Relaxed surfaces of MoB (P21/m)

Miller indices refer to the conventional cell with roughly a = 9.0 Å, b = 3.1 Å, c = 4.5 Å, beta = 97.4°. A slab's termination, or an adsorbate's site, needn't be the most stable one. Unless it was free, the lattice is the bulk crystal's, which may come from another functional.

A (310) slab (30 B and 30 Mo atoms), relaxed in r2SCAN:
60
Lattice="4.5253 0 0 -1.0523 12.8194 0 0 0 23.9289" pbc="T T F"
B 1.766 3.758 7.345
B 2.933 8.031 7.355
B 1.809 12.313 7.357
Mo 2.9 1.763 7.675
B 0.719 2.377 7.725
Mo 1.766 6.031 7.671
Mo 2.947 10.305 7.656
B 0.766 10.934 7.742
B 3.956 6.648 7.751
Mo 0.607 0.046 7.971
Mo 4.042 4.324 7.961
Mo 0.664 8.604 7.956
B 1.653 1.473 9.449
B 3.025 5.763 9.449
B 1.708 10.044 9.429
Mo 1.746 3.764 9.659
Mo 2.946 8.049 9.663
Mo 1.848 12.317 9.675
Mo 4.017 2.08 10.019
Mo 0.671 6.363 10.002
Mo -0.472 10.623 10.014
B 0.716 0.107 10.211
B 3.952 4.376 10.195
B 0.765 8.662 10.208
B 3.012 3.526 11.58
B 1.7 7.797 11.571
B 0.599 12.065 11.581
Mo 1.765 1.552 11.735
Mo 2.925 5.822 11.734
Mo 1.834 10.101 11.721
Mo 0.656 4.129 12.194
Mo -0.466 8.399 12.208
Mo 2.968 12.678 12.195
B 3.934 2.155 12.349
B 0.769 6.435 12.348
B -0.332 10.703 12.358
B 2.994 1.305 13.734
B 1.705 5.574 13.718
B 0.603 9.838 13.721
Mo 2.929 3.601 13.91
Mo 1.841 7.878 13.915
Mo 0.697 12.137 13.927
Mo 0.674 1.917 14.27
Mo -0.48 6.183 14.254
Mo 2.948 10.451 14.266
B 0.768 4.208 14.48
B -0.34 8.456 14.5
B 2.868 12.738 14.48
Mo 2.904 1.357 15.968
Mo 1.814 5.635 15.957
Mo 0.704 9.896 15.973
B 1.702 3.304 16.203
B 0.602 7.566 16.187
B 1.937 11.853 16.178
Mo 4.046 3.918 16.253
Mo 2.947 8.195 16.273
Mo -0.397 12.469 16.258
B 0.655 1.923 16.584
B -0.441 6.187 16.572
B 2.961 10.469 16.574

A (10-1) slab (18 B and 18 Mo atoms), relaxed in r2SCAN:
36
Lattice="3.0783 0 0 0 9.5455 0 0 0 26.2229" pbc="T T F"
B 2.309 1.669 7.549
B 2.309 7.973 7.544
B 0.77 7.326 7.779
Mo 2.309 5.698 7.879
Mo 0.77 0.111 7.986
Mo 0.77 3.178 8.019
B 2.309 3.939 9.554
Mo 2.309 1.623 9.84
Mo 2.309 7.933 9.816
Mo 0.77 5.616 10.055
B 0.77 3.268 10.306
B 0.77 9.503 10.464
B 2.309 0.003 11.5
B 2.309 6.294 11.706
Mo 2.309 3.964 11.906
Mo 0.77 1.579 12.192
Mo 0.77 7.933 12.218
B 0.77 5.605 12.439
B 2.309 2.294 13.784
Mo 2.309 6.32 14.031
Mo 2.309 9.511 14.005
Mo 0.77 3.935 14.317
B 0.77 1.605 14.517
B 0.77 7.896 14.723
B 2.309 7.942 15.759
B 2.309 4.631 15.917
Mo 2.309 2.283 16.168
Mo 0.77 6.276 16.383
Mo 0.77 9.512 16.407
B 0.77 3.96 16.669
Mo 2.309 4.721 18.204
Mo 2.309 7.788 18.237
Mo 0.77 2.201 18.344
B 2.309 0.573 18.444
B 0.77 6.23 18.674
B 0.77 9.471 18.679

A (001) slab (18 B and 18 Mo atoms), relaxed in r2SCAN:
36
Lattice="3.0783 0 0 0 8.9533 0 0 0 27.8666" pbc="T T F"
B 0.77 3.029 7.565
Mo 2.309 1.533 7.703
B 0.77 6.04 8.306
Mo 2.309 4.446 8.41
B 0.77 0.257 8.938
Mo 2.309 7.421 9.052
B 2.309 0.716 9.811
Mo 0.77 2.456 9.787
Mo 0.77 5.529 10.532
B 2.309 3.856 10.826
Mo 0.77 8.613 11.231
B 2.309 6.923 11.543
B 0.77 3.585 11.826
Mo 2.309 1.875 12.099
B 0.77 6.673 12.536
Mo 2.309 4.975 12.897
B 0.77 0.808 13.495
Mo 2.309 8.065 13.598
Mo 0.77 3.016 14.269
B 2.309 1.32 14.372
Mo 0.77 6.106 14.97
B 2.309 4.407 15.331
Mo 0.77 0.253 15.768
B 2.309 7.495 16.04
B 0.77 4.158 16.324
Mo 2.309 2.467 16.636
B 0.77 7.225 17.04
Mo 2.309 5.552 17.335
B 0.77 1.411 18.056
Mo 2.309 8.625 18.079
Mo 0.77 3.66 18.815
B 2.309 1.871 18.928
Mo 0.77 6.635 19.457
B 2.309 5.04 19.56
Mo 0.77 0.594 20.164
B 2.309 8.052 20.302

A (101) slab (18 B and 18 Mo atoms), relaxed in r2SCAN with the first 14 atoms held:
36
Lattice="3.0783 0 0 0 10.4959 0 0 0 25.8592" pbc="T T F"
B 2.309 1.021 10.902
Mo 0.77 6.708 11.123
B 0.77 4.395 11.419
B 2.309 8.417 11.517
B 0.77 1.202 11.887
B 2.309 5.224 11.984
Mo 2.309 2.911 12.28
B 0.77 8.598 12.501
Mo 2.309 10.308 12.906
Mo 2.309 7.198 13.499
Mo 0.77 4.825 13.738
Mo 0.77 1.716 14.332
B 2.309 3.426 14.736
Mo 0.77 9.113 14.957
Mo 0.77 4.169 7.555
B 0.77 1.891 7.691
B 2.309 5.931 7.705
B 2.309 2.548 7.758
B 0.77 6.327 8.255
B 0.77 9.253 8.327
Mo 2.309 0.331 8.434
Mo 2.309 7.806 9.014
Mo 2.309 4.717 9.701
Mo 0.77 2.434 9.917
Mo 0.77 9.806 10.554
B 0.77 6.823 15.241
B 2.309 0.355 15.401
B 0.77 3.607 15.723
B 2.309 7.655 15.834
Mo 2.309 5.321 16.064
B 0.77 0.54 16.425
Mo 2.309 2.304 16.725
Mo 2.309 9.548 17.194
Mo 0.77 7.222 17.497
Mo 0.77 4.265 18.044
B 2.309 5.786 18.31
